Relaxed structures: F-43m BeTe(110) on Pnma GeSe(100)

6 cells of BeTe(110) on 8 of GeSe(100), with [1-10] along [01-1]; the film is strained by +3.5% and −1.1% in the plane and −0.7% along its normal. The learned potential PET-MAD placed the film on the substrate, for up to three pairs of terminations. DFT then relaxed up to 6 Å on each side of the interface, with the rest of the substrate held and the rest of the film rigid, and the same atoms of each slab alone.

The interface (60 Be, 80 Ge, 80 Se and 60 Te atoms), relaxed in r2SCAN+rVV10:
280
Lattice="-7.5709 9.1422 0 -11.3563 -4.5711 0 0 0 60.48" pbc="T T F"
Ge -12.308 -1.752 7.26
Ge -8.523 -1.752 7.26
Ge -4.737 -1.752 7.26
Ge -16.094 2.819 7.26
Ge -12.308 2.819 7.26
Ge -8.523 2.819 7.26
Ge -4.737 2.819 7.26
Ge -8.523 7.39 7.26
Se -14.198 -0.035 7.472
Se -10.413 -0.035 7.472
Se -6.628 -0.035 7.472
Se -2.842 -0.035 7.472
Se -17.984 4.536 7.472
Se -14.198 4.536 7.472
Se -10.413 4.536 7.472
Se -6.628 4.536 7.472
Se -12.305 -2.309 9.732
Se -8.519 -2.309 9.732
Se -16.09 2.262 9.732
Se -12.305 2.262 9.732
Se -8.519 2.262 9.732
Se -4.734 2.262 9.732
Se -12.305 6.833 9.732
Se -8.519 6.833 9.732
Ge -10.412 -4.019 9.948
Ge -14.198 0.552 9.948
Ge -10.412 0.552 9.948
Ge -6.627 0.552 9.948
Ge -2.842 0.552 9.948
Ge -14.198 5.123 9.948
Ge -10.412 5.123 9.948
Ge -6.627 5.123 9.948
Ge -12.303 -0.531 12.776
Ge -8.517 -0.531 12.776
Ge -4.732 -0.531 12.776
Ge -16.088 4.04 12.776
Ge -12.303 4.04 12.776
Ge -8.517 4.04 12.776
Ge -4.732 4.04 12.776
Ge -8.517 8.611 12.776
Se -10.41 -2.234 13.044
Se -6.625 -2.234 13.044
Se -14.195 2.337 13.044
Se -10.41 2.337 13.044
Se -6.625 2.337 13.044
Se -2.839 2.337 13.044
Se -10.41 6.908 13.044
Se -6.625 6.908 13.044
Se -12.303 0.052 15.272
Se -8.517 0.052 15.272
Se -4.732 0.052 15.272
Se -0.946 0.052 15.272
Se -16.088 4.623 15.272
Se -12.303 4.623 15.272
Se -8.517 4.623 15.272
Se -4.732 4.623 15.272
Ge -10.41 -2.817 15.54
Ge -14.195 1.754 15.54
Ge -10.41 1.754 15.54
Ge -6.625 1.754 15.54
Ge -2.839 1.754 15.54
Ge -14.195 6.325 15.54
Ge -10.41 6.325 15.54
Ge -6.625 6.325 15.54
Ge -12.303 -1.754 18.228
Ge -8.517 -1.754 18.228
Ge -4.732 -1.754 18.228
Ge -16.088 2.817 18.228
Ge -12.303 2.817 18.228
Ge -8.517 2.817 18.228
Ge -4.732 2.817 18.228
Ge -8.517 7.388 18.228
Se -14.195 -0.052 18.496
Se -10.41 -0.052 18.496
Se -6.625 -0.052 18.496
Se -2.839 -0.052 18.496
Se -17.981 4.519 18.496
Se -14.195 4.519 18.496
Se -10.41 4.519 18.496
Se -6.625 4.519 18.496
Se -12.303 -2.337 20.724
Se -8.517 -2.337 20.724
Se -16.088 2.234 20.724
Se -12.303 2.234 20.724
Se -8.517 2.234 20.724
Se -4.732 2.234 20.724
Se -12.303 6.805 20.724
Se -8.517 6.805 20.724
Ge -10.41 -4.04 20.992
Ge -14.195 0.531 20.992
Ge -10.41 0.531 20.992
Ge -6.625 0.531 20.992
Ge -2.839 0.531 20.992
Ge -14.195 5.103 20.992
Ge -10.41 5.102 20.992
Ge -6.625 5.102 20.992
Ge -12.303 -0.531 23.68
Ge -8.517 -0.531 23.68
Ge -4.732 -0.531 23.68
Ge -16.088 4.04 23.68
Ge -12.303 4.04 23.68
Ge -8.517 4.04 23.68
Ge -4.732 4.04 23.68
Ge -8.517 8.611 23.68
Se -10.41 -2.234 23.948
Se -6.625 -2.234 23.948
Se -14.195 2.337 23.948
Se -10.41 2.337 23.948
Se -6.625 2.337 23.948
Se -2.839 2.337 23.948
Se -10.41 6.908 23.948
Se -6.625 6.908 23.948
Se -12.303 0.052 26.176
Se -8.517 0.052 26.176
Se -4.732 0.052 26.176
Se -0.946 0.052 26.176
Se -16.088 4.623 26.176
Se -12.303 4.623 26.176
Se -8.517 4.623 26.176
Se -4.732 4.623 26.176
Ge -10.41 -2.817 26.444
Ge -14.195 1.754 26.444
Ge -10.41 1.754 26.444
Ge -6.625 1.754 26.444
Ge -2.839 1.754 26.444
Ge -14.195 6.325 26.444
Ge -10.41 6.325 26.444
Ge -6.625 6.325 26.444
Ge -12.284 -1.726 29.191
Ge -8.483 2.849 29.187
Ge -8.49 7.398 29.228
Ge -8.476 -1.751 29.28
Ge -4.711 -1.751 29.27
Ge -16.051 2.825 29.259
Ge -12.277 2.832 29.255
Ge -4.695 2.83 29.296
Se -10.375 -0.037 29.441
Se -17.946 4.54 29.41
Se -10.388 4.553 29.389
Se -14.173 -0.014 29.459
Se -6.591 -0.029 29.492
Se -2.82 -0.039 29.465
Se -14.164 4.541 29.516
Se -6.581 4.548 29.488
Se -12.274 -2.304 31.669
Se -8.503 2.29 31.672
Se -8.488 6.824 31.722
Se -8.498 -2.337 31.78
Se -4.694 2.244 31.805
Se -16.062 2.273 31.758
Se -12.251 2.252 31.757
Se -12.262 6.82 31.764
Ge -10.412 -4.059 31.89
Ge -10.355 0.545 31.905
Ge -2.78 0.541 31.931
Ge -10.373 5.072 31.885
Ge -14.161 0.541 31.952
Ge -6.627 0.562 31.965
Ge -14.156 5.118 31.986
Ge -6.595 5.134 31.954
Te -11.538 -1.051 35.212
Te -4.602 -0.293 35.208
Te -14.052 1.996 35.221
Te -7.113 2.741 35.218
Te -16.584 5.035 35.225
Te -9.639 5.811 35.231
Be -9.382 -1.83 35.787
Be -11.9 1.214 35.808
Be -4.956 1.978 35.793
Be -14.413 4.274 35.762
Be -7.477 5.014 35.777
Be -10.014 8.087 35.789
Be -5.621 -1.2 37.246
Be -15.084 1.082 37.25
Be -12.555 -1.959 37.251
Te -7.989 -0.619 37.291
Te -1.048 0.151 37.292
Be -8.137 1.841 37.252
Te -10.505 2.433 37.296
Te -3.567 3.195 37.292
Be -17.611 4.123 37.253
Be -10.671 4.89 37.257
Te -13.036 5.48 37.286
Te -6.096 6.234 37.288
Be -9.1 -1.596 39.277
Te -11.476 -1.016 39.267
Be -2.161 -0.832 39.277
Te -4.538 -0.255 39.263
Be -11.623 1.452 39.279
Te -14.001 2.031 39.263
Be -4.682 2.215 39.277
Te -7.06 2.792 39.266
Be -14.148 4.5 39.274
Te -16.525 5.075 39.264
Be -7.208 5.26 39.277
Te -9.585 5.841 39.265
Be -12.567 -1.974 41.245
Be -5.627 -1.212 41.245
Te -8.002 -0.632 41.244
Te -1.062 0.13 41.244
Be -15.09 1.074 41.245
Be -8.15 1.835 41.245
Te -10.525 2.415 41.244
Te -3.585 3.177 41.244
Be -17.614 4.121 41.245
Be -10.674 4.883 41.245
Te -13.049 5.463 41.244
Te -6.109 6.225 41.244
Be -9.097 -1.593 43.226
Te -11.472 -1.013 43.225
Be -2.157 -0.831 43.226
Te -4.532 -0.251 43.225
Be -11.62 1.454 43.226
Te -13.995 2.035 43.225
Be -4.68 2.216 43.226
Te -7.055 2.796 43.225
Be -14.144 4.502 43.226
Te -16.519 5.082 43.225
Be -7.204 5.264 43.226
Te -9.579 5.844 43.225
Be -12.567 -1.974 45.207
Be -5.627 -1.212 45.207
Te -8.002 -0.632 45.206
Te -1.062 0.13 45.206
Be -15.09 1.074 45.207
Be -8.15 1.835 45.207
Te -10.525 2.415 45.206
Te -3.585 3.177 45.206
Be -17.614 4.121 45.207
Be -10.674 4.883 45.207
Te -13.049 5.463 45.206
Te -6.109 6.225 45.206
Be -9.097 -1.593 47.188
Te -11.472 -1.013 47.187
Be -2.157 -0.831 47.188
Te -4.532 -0.251 47.187
Be -11.62 1.454 47.188
Te -13.995 2.035 47.187
Be -4.68 2.216 47.188
Te -7.055 2.796 47.187
Be -14.144 4.502 47.188
Te -16.519 5.082 47.187
Be -7.204 5.264 47.188
Te -9.579 5.844 47.187
Be -12.572 -1.977 49.147
Be -5.632 -1.215 49.147
Be -15.096 1.07 49.147
Be -8.156 1.832 49.147
Be -17.619 4.118 49.147
Be -10.68 4.88 49.147
Te -8.008 -0.637 49.164
Te -1.068 0.125 49.164
Te -10.532 2.41 49.164
Te -3.592 3.172 49.164
Te -13.055 5.458 49.164
Te -6.115 6.219 49.164
Te -11.464 -1.006 51.123
Te -4.525 -0.244 51.123
Te -13.988 2.042 51.123
Te -7.048 2.803 51.123
Te -16.512 5.089 51.123
Te -9.572 5.851 51.123
Be -9.092 -1.586 51.187
Be -2.152 -0.824 51.187
Be -11.616 1.461 51.187
Be -4.676 2.223 51.187
Be -14.139 4.509 51.187
Be -7.199 5.271 51.187
Be -12.878 -2.239 52.596
Be -5.938 -1.477 52.596
Be -15.402 0.808 52.596
Be -8.462 1.57 52.596
Be -17.925 3.856 52.596
Be -10.986 4.618 52.596
Te -8.074 -0.684 53.225
Te -1.133 0.078 53.225
Te -10.597 2.364 53.225
Te -3.657 3.125 53.225
Te -13.121 5.411 53.225
Te -6.181 6.173 53.225

The strained slab of F-43m BeTe(110) alone (60 Be and 60 Te atoms), relaxed in r2SCAN+rVV10:
120
Lattice="-7.5709 9.1422 0 -11.3563 -4.5711 0 0 0 32" pbc="T T F"
Te -11.547 -1.066 6.992
Te -4.609 -0.305 6.99
Te -14.071 1.98 6.992
Te -7.13 2.742 6.992
Te -16.595 5.028 6.991
Te -9.655 5.791 6.994
Be -9.412 -1.86 7.622
Be -11.936 1.188 7.623
Be -4.995 1.949 7.621
Be -14.46 4.234 7.622
Be -7.519 4.996 7.623
Be -10.045 8.046 7.622
Be -12.565 -1.968 9.03
Be -5.625 -1.205 9.03
Be -15.088 1.079 9.031
Be -8.149 1.84 9.031
Be -17.612 4.126 9.03
Be -10.674 4.889 9.032
Te -7.998 -0.627 9.095
Te -1.058 0.136 9.095
Te -10.522 2.421 9.096
Te -3.582 3.183 9.094
Te -13.047 5.469 9.095
Te -6.105 6.23 9.095
Be -9.106 -1.599 11.071
Te -11.481 -1.021 11.055
Be -2.167 -0.837 11.072
Te -4.542 -0.258 11.054
Be -11.63 1.448 11.072
Te -14.006 2.028 11.055
Be -4.689 2.211 11.072
Te -7.065 2.787 11.054
Be -14.154 4.497 11.072
Te -16.529 5.074 11.054
Be -7.212 5.257 11.072
Te -9.587 5.837 11.055
Be -12.569 -1.974 13.031
Be -5.629 -1.213 13.031
Te -8.004 -0.633 13.03
Te -1.064 0.129 13.03
Be -15.092 1.073 13.031
Be -8.153 1.835 13.031
Te -10.527 2.415 13.03
Te -3.587 3.177 13.03
Be -17.616 4.12 13.031
Be -10.676 4.882 13.031
Te -13.051 5.462 13.03
Te -6.111 6.224 13.03
Be -9.099 -1.594 15.012
Te -11.474 -1.013 15.011
Be -2.159 -0.832 15.012
Te -4.534 -0.252 15.011
Be -11.623 1.454 15.012
Te -13.997 2.034 15.011
Be -4.683 2.216 15.012
Te -7.057 2.796 15.011
Be -14.146 4.501 15.012
Te -16.521 5.081 15.011
Be -7.206 5.263 15.012
Te -9.581 5.843 15.011
Be -12.569 -1.974 16.993
Be -5.629 -1.213 16.993
Te -8.004 -0.633 16.992
Te -1.064 0.129 16.992
Be -15.092 1.073 16.993
Be -8.153 1.835 16.993
Te -10.527 2.415 16.992
Te -3.587 3.177 16.992
Be -17.616 4.12 16.993
Be -10.676 4.882 16.993
Te -13.051 5.462 16.992
Te -6.111 6.224 16.992
Be -9.099 -1.594 18.974
Te -11.474 -1.013 18.973
Be -2.159 -0.832 18.974
Te -4.534 -0.252 18.973
Be -11.623 1.454 18.974
Te -13.997 2.034 18.973
Be -4.683 2.216 18.974
Te -7.057 2.796 18.973
Be -14.146 4.501 18.974
Te -16.521 5.081 18.973
Be -7.206 5.263 18.974
Te -9.581 5.843 18.973
Be -12.575 -1.978 20.932
Be -5.635 -1.216 20.932
Te -8.01 -0.638 20.949
Te -1.07 0.124 20.949
Be -15.098 1.07 20.932
Be -8.158 1.832 20.932
Te -10.534 2.41 20.949
Te -3.594 3.171 20.949
Be -17.622 4.117 20.932
Be -10.682 4.879 20.932
Te -13.058 5.457 20.949
Te -6.118 6.219 20.949
Te -11.467 -1.006 22.908
Te -4.527 -0.245 22.908
Te -13.99 2.041 22.908
Te -7.05 2.803 22.908
Te -16.514 5.088 22.908
Te -9.574 5.85 22.908
Be -9.094 -1.587 22.973
Be -2.154 -0.825 22.973
Be -11.618 1.461 22.973
Be -4.678 2.223 22.973
Be -14.142 4.508 22.973
Be -7.201 5.27 22.973
Be -12.88 -2.24 24.381
Be -5.94 -1.478 24.381
Be -15.404 0.808 24.381
Be -8.464 1.57 24.381
Be -17.928 3.855 24.381
Be -10.988 4.617 24.381
Te -8.076 -0.684 25.01
Te -1.136 0.077 25.01
Te -10.599 2.363 25.01
Te -3.659 3.125 25.01
Te -13.123 5.41 25.01
Te -6.183 6.172 25.01
